Relaxed structures: F-43m InP(100) on R3m GeTe(11-20)

6 cells of InP(100) on 4 of GeTe(11-20), with [010] along [2-201]; the film is strained by +3.1% and −3.2% in the plane and +0.1% along its normal. The learned potential PET-MAD placed the film on the substrate, for up to three pairs of terminations. DFT then relaxed up to 6 Å on each side of the interface, with the rest of the substrate held and the rest of the film rigid, and the same atoms of each slab alone.

The interface (44 Ge, 48 In, 48 P and 44 Te atoms), relaxed in r2SCAN+rVV10:
184
Lattice="0.281 6.0019 0 -17.278 0 0 0 0 60.48" pbc="T T F"
Te -13.173 2.761 7.801
Te -8.854 2.761 7.801
Te -4.534 2.761 7.801
Te -0.215 2.761 7.801
Ge -13.258 0.068 8.07
Ge -8.939 0.068 8.07
Ge -4.619 0.068 8.07
Ge -0.3 0.068 8.07
Ge -15.198 2.937 9.681
Ge -10.879 2.937 9.681
Ge -6.559 2.937 9.681
Ge -2.24 2.937 9.681
Te -15.194 5.783 9.874
Te -10.875 5.783 9.874
Te -6.555 5.783 9.874
Te -2.236 5.783 9.874
Ge -13.045 0.078 12.146
Ge -8.726 0.078 12.146
Ge -4.406 0.078 12.146
Ge -0.087 0.078 12.146
Te -13.136 2.795 12.068
Te -8.817 2.795 12.068
Te -4.497 2.795 12.068
Te -0.178 2.795 12.068
Ge -14.996 2.988 14.131
Ge -10.677 2.988 14.131
Ge -6.358 2.988 14.131
Ge -2.038 2.988 14.131
Te -15.145 5.795 14.131
Te -10.825 5.795 14.131
Te -6.506 5.795 14.131
Te -2.186 5.795 14.131
Te -13.126 2.794 16.22
Te -8.806 2.794 16.22
Te -4.487 2.794 16.22
Te -0.167 2.794 16.22
Ge -12.696 5.989 16.22
Ge -8.377 5.989 16.22
Ge -4.057 5.989 16.22
Ge 0.262 5.989 16.22
Ge -14.996 2.988 18.308
Ge -10.677 2.988 18.308
Ge -6.358 2.988 18.308
Ge -2.038 2.988 18.308
Te -15.145 5.795 18.308
Te -10.825 5.795 18.308
Te -6.506 5.795 18.308
Te -2.186 5.795 18.308
Te -13.126 2.794 20.396
Te -8.806 2.794 20.396
Te -4.487 2.794 20.396
Te -0.167 2.794 20.396
Ge -12.696 5.989 20.396
Ge -8.377 5.989 20.396
Ge -4.057 5.989 20.396
Ge 0.262 5.989 20.396
Ge -14.996 2.988 22.485
Ge -10.677 2.988 22.485
Ge -6.358 2.988 22.485
Ge -2.038 2.988 22.485
Te -15.145 5.795 22.485
Te -10.825 5.795 22.485
Te -6.506 5.795 22.485
Te -2.186 5.795 22.485
Ge -0.157 0.029 24.458
Ge -8.693 0.068 24.534
Te -13.098 2.71 24.451
Te -8.801 2.815 24.523
Ge -12.825 5.889 24.547
Te -0.155 2.783 24.551
Te -4.448 2.873 24.615
Ge -4.264 0.069 24.792
Ge -15.065 2.887 26.531
Ge -11.021 2.763 26.566
Te -15.222 5.695 26.639
Te -6.698 0.022 26.674
Ge -1.914 3.019 26.762
Ge -6.341 3.214 26.759
Te -10.973 5.563 26.764
Te -2.126 5.824 26.876
Ge -13.424 0.028 28.315
Te -13.175 2.607 28.494
Te -9.008 2.805 28.518
Te 0.117 3.237 28.702
Te -4.464 3.231 28.854
Ge -7.705 0.581 29.111
In -2.45 5.336 30.039
Ge -0.82 1.508 30.461
Ge -5.996 1.822 30.451
In -8.777 4.765 30.602
In -14.282 4.99 30.612
P -10.678 0.408 31.582
P -4.6 0.387 31.675
P -16.293 0.519 31.719
P -1.694 3.355 31.732
P -12.941 3.248 31.771
P -7.258 3.186 31.908
In -9.076 1.69 33.132
In -3.202 1.918 33.221
In -14.612 1.993 33.186
In -0.116 4.84 33.167
In -11.639 4.881 33.231
In -5.828 4.887 33.198
P -7.551 0.35 34.684
P -13.341 0.386 34.715
P -1.8 0.359 34.67
P -10.257 3.331 34.706
P -16.064 3.378 34.725
P -4.534 3.384 34.752
In -11.8 1.861 36.135
In -6.041 1.861 36.135
In -0.281 1.861 36.135
In -14.539 4.862 36.135
In -8.78 4.862 36.135
In -3.021 4.862 36.135
P -16.19 0.36 37.654
P -10.431 0.36 37.654
P -4.671 0.36 37.654
P -13.17 3.361 37.654
P -7.411 3.361 37.654
P -1.651 3.361 37.654
In -14.68 1.861 39.083
In -8.92 1.861 39.083
In -3.161 1.861 39.083
In -11.659 4.862 39.083
In -5.9 4.862 39.083
In -0.141 4.862 39.083
P -13.31 0.36 40.602
P -7.551 0.36 40.602
P -1.792 0.36 40.602
P -16.05 3.361 40.602
P -10.29 3.361 40.602
P -4.531 3.361 40.602
In -11.8 1.861 42.03
In -6.041 1.861 42.03
In -0.281 1.861 42.03
In -14.539 4.862 42.03
In -8.78 4.862 42.03
In -3.021 4.862 42.03
P -16.19 0.36 43.549
P -10.431 0.36 43.549
P -4.671 0.36 43.549
P -13.17 3.361 43.549
P -7.411 3.361 43.549
P -1.651 3.361 43.549
In -14.68 1.861 44.977
In -8.92 1.861 44.977
In -3.161 1.861 44.977
In -11.659 4.862 44.977
In -5.9 4.862 44.977
In -0.141 4.862 44.977
P -13.31 0.36 46.496
P -7.551 0.36 46.496
P -1.792 0.36 46.496
P -16.05 3.361 46.496
P -10.29 3.361 46.496
P -4.531 3.361 46.496
In -11.8 1.861 47.925
In -6.041 1.861 47.925
In -0.281 1.861 47.925
In -14.539 4.862 47.925
In -8.78 4.862 47.925
In -3.021 4.862 47.925
P -16.2 0.358 49.439
P -10.44 0.358 49.439
P -4.681 0.358 49.439
P -13.156 3.365 49.438
P -7.397 3.365 49.438
P -1.638 3.365 49.438
In -14.681 1.866 50.856
In -8.922 1.866 50.856
In -3.162 1.866 50.856
In -11.659 4.865 50.904
In -5.9 4.865 50.904
In -0.141 4.865 50.904
P -13.509 0.204 52.475
P -7.749 0.204 52.475
P -1.99 0.204 52.475
P -15.838 3.537 52.478
P -10.078 3.537 52.478
P -4.319 3.537 52.478
In -11.791 1.869 52.658
In -6.032 1.869 52.658
In -0.273 1.869 52.658

The strained slab of F-43m InP(100) alone (48 In and 48 P atoms), relaxed in r2SCAN+rVV10:
96
Lattice="0.281 6.0019 0 -17.278 0 0 0 0 34.56" pbc="T T F"
In -14.572 4.869 6.594
In -8.811 4.872 6.596
In -3.051 4.872 6.594
P -16.467 0.597 6.888
P -10.707 0.599 6.891
P -4.947 0.6 6.888
P -12.957 3.139 6.888
P -7.197 3.142 6.89
P -1.438 3.142 6.887
In -14.712 1.868 8.395
In -8.951 1.871 8.395
In -3.191 1.871 8.395
In -11.692 4.87 8.435
In -5.931 4.872 8.436
In -0.172 4.87 8.437
P -13.354 0.372 9.947
P -7.595 0.373 9.947
P -1.835 0.372 9.947
P -16.068 3.366 9.947
P -10.31 3.367 9.947
P -4.55 3.367 9.947
In -11.831 1.869 11.37
In -6.072 1.869 11.37
In -0.313 1.869 11.37
In -14.57 4.87 11.37
In -8.811 4.87 11.37
In -3.052 4.87 11.37
P -16.221 0.369 12.889
P -10.462 0.369 12.889
P -4.703 0.369 12.889
P -13.201 3.37 12.889
P -7.442 3.37 12.889
P -1.683 3.37 12.889
In -14.711 1.869 14.318
In -8.952 1.869 14.318
In -3.192 1.869 14.318
In -11.691 4.87 14.318
In -5.931 4.87 14.318
In -0.172 4.87 14.318
P -13.342 0.369 15.837
P -7.582 0.369 15.837
P -1.823 0.369 15.837
P -16.081 3.37 15.837
P -10.321 3.37 15.837
P -4.562 3.37 15.837
In -11.831 1.869 17.265
In -6.072 1.869 17.265
In -0.313 1.869 17.265
In -14.57 4.87 17.265
In -8.811 4.87 17.265
In -3.052 4.87 17.265
P -16.221 0.369 18.784
P -10.462 0.369 18.784
P -4.703 0.369 18.784
P -13.201 3.37 18.784
P -7.442 3.37 18.784
P -1.683 3.37 18.784
In -14.711 1.869 20.213
In -8.952 1.869 20.213
In -3.192 1.869 20.213
In -11.691 4.87 20.213
In -5.931 4.87 20.213
In -0.172 4.87 20.213
P -13.342 0.369 21.732
P -7.582 0.369 21.732
P -1.823 0.369 21.732
P -16.081 3.37 21.732
P -10.321 3.37 21.732
P -4.562 3.37 21.732
In -11.831 1.869 23.16
In -6.072 1.869 23.16
In -0.313 1.869 23.16
In -14.57 4.87 23.16
In -8.811 4.87 23.16
In -3.052 4.87 23.16
P -16.231 0.367 24.674
P -10.472 0.367 24.674
P -4.712 0.367 24.674
P -13.188 3.374 24.673
P -7.428 3.374 24.673
P -1.669 3.374 24.673
In -14.712 1.874 26.091
In -8.953 1.874 26.091
In -3.194 1.874 26.091
In -11.691 4.873 26.139
In -5.931 4.873 26.139
In -0.172 4.873 26.139
P -13.54 0.213 27.71
P -7.78 0.213 27.71
P -2.021 0.213 27.71
P -15.869 3.546 27.714
P -10.11 3.546 27.714
P -4.35 3.546 27.714
In -11.822 1.878 27.893
In -6.063 1.878 27.893
In -0.304 1.878 27.893

The interface (44 Ge, 48 In, 48 P and 44 Te atoms), relaxed in r2SCAN+rVV10:
184
Lattice="0.281 6.0019 0 -17.278 0 0 0 0 60.48" pbc="T T F"
Te -13.173 2.761 7.101
Te -8.854 2.761 7.101
Te -4.534 2.761 7.101
Te -0.215 2.761 7.101
Ge -13.258 0.068 7.371
Ge -8.939 0.068 7.371
Ge -4.619 0.068 7.371
Ge -0.3 0.068 7.371
Ge -15.198 2.937 8.982
Ge -10.879 2.937 8.982
Ge -6.559 2.937 8.982
Ge -2.24 2.937 8.982
Te -15.194 5.783 9.175
Te -10.875 5.783 9.175
Te -6.555 5.783 9.175
Te -2.236 5.783 9.175
Ge -13.045 0.078 11.447
Ge -8.726 0.078 11.447
Ge -4.406 0.078 11.447
Ge -0.087 0.078 11.447
Te -13.136 2.795 11.368
Te -8.817 2.795 11.368
Te -4.497 2.795 11.368
Te -0.178 2.795 11.368
Ge -14.996 2.988 13.431
Ge -10.677 2.988 13.431
Ge -6.358 2.988 13.431
Ge -2.038 2.988 13.431
Te -15.145 5.795 13.431
Te -10.825 5.795 13.431
Te -6.506 5.795 13.431
Te -2.186 5.795 13.431
Te -13.126 2.794 15.52
Te -8.806 2.794 15.52
Te -4.487 2.794 15.52
Te -0.167 2.794 15.52
Ge -12.696 5.989 15.52
Ge -8.377 5.989 15.52
Ge -4.057 5.989 15.52
Ge 0.262 5.989 15.52
Ge -14.996 2.988 17.608
Ge -10.677 2.988 17.608
Ge -6.358 2.988 17.608
Ge -2.038 2.988 17.608
Te -15.145 5.795 17.608
Te -10.825 5.795 17.608
Te -6.506 5.795 17.608
Te -2.186 5.795 17.608
Te -13.126 2.794 19.696
Te -8.806 2.794 19.696
Te -4.487 2.794 19.696
Te -0.167 2.794 19.696
Ge -12.696 5.989 19.696
Ge -8.377 5.989 19.696
Ge -4.057 5.989 19.696
Ge 0.262 5.989 19.696
Ge -14.996 2.988 21.785
Ge -10.677 2.988 21.785
Ge -6.358 2.988 21.785
Ge -2.038 2.988 21.785
Te -15.145 5.795 21.785
Te -10.825 5.795 21.785
Te -6.506 5.795 21.785
Te -2.186 5.795 21.785
Ge -12.957 0.007 23.841
Ge -4.41 0.05 23.823
Te -0.149 2.703 23.833
Ge -8.728 0.057 23.907
Te -13.012 2.781 23.878
Te -8.858 2.849 23.895
Ge 0.145 5.832 23.871
Te -4.528 2.861 24.009
Ge -10.915 3.024 25.801
Te -6.785 0.061 25.867
Ge -1.992 2.851 25.85
Te -15.205 5.506 25.883
Te -10.841 5.767 25.921
Te -2.213 5.668 26
Ge -15.092 2.687 26.206
Ge -6.264 3.281 26.204
Ge 0.021 5.968 27.524
Te -0.004 2.538 27.888
Ge -4.552 4.271 27.888
Ge -12.707 5.797 28.022
Ge -7.972 5.851 28.22
Te -13.326 2.61 28.317
Te -8.907 2.412 28.985
Te -3.255 2.296 29.258
P -5.997 5.304 29.496
P -16.844 4.939 29.593
P -11.105 5.138 29.598
In -1.657 4.052 30.845
In -10.496 1.015 30.933
In -12.961 4.123 30.935
In -16.449 0.916 30.97
In -4.914 0.859 30.982
In -7.448 3.867 30.988
P -14.539 5.508 32.397
P -8.798 5.472 32.45
P -3.056 5.466 32.424
P -6.106 2.418 32.549
P -11.829 2.474 32.5
P -0.343 2.545 32.469
In -13.316 0.944 33.9
In -7.605 0.902 33.931
In -1.814 0.947 33.886
In -4.532 3.947 33.889
In -16.014 3.984 33.881
In -10.281 3.973 33.894
P -14.686 2.452 35.417
P -8.927 2.452 35.417
P -3.167 2.452 35.417
P -11.666 5.452 35.417
P -5.906 5.452 35.417
P -0.147 5.452 35.417
In -16.196 0.951 36.846
In -10.436 0.951 36.846
In -4.677 0.951 36.846
In -13.175 3.952 36.846
In -7.416 3.952 36.846
In -1.657 3.952 36.846
P -11.806 2.452 38.365
P -6.047 2.452 38.365
P -0.288 2.452 38.365
P -14.545 5.452 38.365
P -8.786 5.452 38.365
P -3.027 5.452 38.365
In -13.316 0.951 39.793
In -7.557 0.951 39.793
In -1.797 0.951 39.793
In -16.055 3.952 39.793
In -10.296 3.952 39.793
In -4.537 3.952 39.793
P -14.686 2.452 41.312
P -8.927 2.452 41.312
P -3.167 2.452 41.312
P -11.666 5.452 41.312
P -5.906 5.452 41.312
P -0.147 5.452 41.312
In -16.196 0.951 42.741
In -10.436 0.951 42.741
In -4.677 0.951 42.741
In -13.175 3.952 42.741
In -7.416 3.952 42.741
In -1.657 3.952 42.741
P -11.806 2.452 44.26
P -6.047 2.452 44.26
P -0.288 2.452 44.26
P -14.545 5.452 44.26
P -8.786 5.452 44.26
P -3.027 5.452 44.26
In -13.316 0.951 45.688
In -7.557 0.951 45.688
In -1.797 0.951 45.688
In -16.055 3.952 45.688
In -10.296 3.952 45.688
In -4.537 3.952 45.688
P -14.686 2.452 47.207
P -8.927 2.452 47.207
P -3.167 2.452 47.207
P -11.666 5.452 47.207
P -5.906 5.452 47.207
P -0.147 5.452 47.207
In -16.207 0.935 48.635
In -10.448 0.935 48.635
In -4.689 0.935 48.635
In -13.171 3.975 48.631
In -7.412 3.975 48.631
In -1.652 3.975 48.631
P -11.808 2.458 50.152
P -6.049 2.458 50.152
P -0.289 2.458 50.152
P -14.542 5.456 50.191
P -8.783 5.456 50.191
P -3.024 5.456 50.191
In -13.611 1.28 51.543
In -7.851 1.28 51.543
In -2.092 1.28 51.543
In -15.762 3.643 51.542
In -10.002 3.643 51.542
In -4.243 3.643 51.542
P -14.719 2.434 53.378
P -8.96 2.434 53.378
P -3.2 2.434 53.378

The strained slab of F-43m InP(100) alone (48 In and 48 P atoms), relaxed in r2SCAN+rVV10:
96
Lattice="0.281 6.0019 0 -17.278 0 0 0 0 38.4" pbc="T T F"
P -11.723 5.519 7.098
P -5.96 5.517 7.097
P -0.202 5.517 7.098
In -16.57 0.598 8.908
In -10.81 0.597 8.908
In -5.051 0.599 8.907
In -12.813 4.326 8.902
In -7.053 4.328 8.902
In -1.295 4.327 8.903
P -11.811 2.467 10.338
P -6.053 2.468 10.338
P -0.294 2.468 10.338
P -14.556 5.46 10.389
P -8.796 5.46 10.389
P -3.038 5.461 10.389
In -13.335 0.986 11.81
In -7.576 0.986 11.811
In -1.816 0.986 11.811
In -16.062 3.949 11.816
In -10.303 3.949 11.816
In -4.543 3.949 11.816
P -14.699 2.466 13.333
P -8.94 2.466 13.333
P -3.18 2.466 13.333
P -11.679 5.467 13.333
P -5.92 5.467 13.333
P -0.16 5.467 13.333
In -16.209 0.966 14.761
In -10.45 0.966 14.761
In -4.69 0.966 14.761
In -13.189 3.967 14.761
In -7.429 3.967 14.761
In -1.67 3.967 14.761
P -11.819 2.466 16.28
P -6.06 2.466 16.28
P -0.301 2.466 16.28
P -14.559 5.467 16.28
P -8.799 5.467 16.28
P -3.04 5.467 16.28
In -13.329 0.966 17.709
In -7.57 0.966 17.709
In -1.811 0.966 17.709
In -16.068 3.967 17.709
In -10.309 3.967 17.709
In -4.55 3.967 17.709
P -14.699 2.466 19.228
P -8.94 2.466 19.228
P -3.18 2.466 19.228
P -11.679 5.467 19.228
P -5.92 5.467 19.228
P -0.16 5.467 19.228
In -16.209 0.966 20.656
In -10.45 0.966 20.656
In -4.69 0.966 20.656
In -13.189 3.967 20.656
In -7.429 3.967 20.656
In -1.67 3.967 20.656
P -11.819 2.466 22.175
P -6.06 2.466 22.175
P -0.301 2.466 22.175
P -14.559 5.467 22.175
P -8.799 5.467 22.175
P -3.04 5.467 22.175
In -13.329 0.966 23.604
In -7.57 0.966 23.604
In -1.811 0.966 23.604
In -16.068 3.967 23.604
In -10.309 3.967 23.604
In -4.55 3.967 23.604
P -14.699 2.466 25.123
P -8.94 2.466 25.123
P -3.18 2.466 25.123
P -11.679 5.467 25.123
P -5.92 5.467 25.123
P -0.16 5.467 25.123
In -13.184 3.99 26.547
In -7.425 3.99 26.547
In -1.666 3.99 26.547
In -16.221 0.95 26.551
In -10.461 0.95 26.551
In -4.702 0.95 26.551
P -11.821 2.473 28.067
P -6.062 2.473 28.067
P -0.303 2.473 28.067
P -14.556 5.471 28.106
P -8.796 5.471 28.106
P -3.037 5.471 28.106
In -13.624 1.294 29.459
In -7.864 1.294 29.459
In -2.105 1.294 29.459
In -15.775 3.658 29.458
In -10.016 3.658 29.458
In -4.256 3.658 29.458
P -14.732 2.449 31.294
P -8.973 2.449 31.294
P -3.214 2.449 31.294
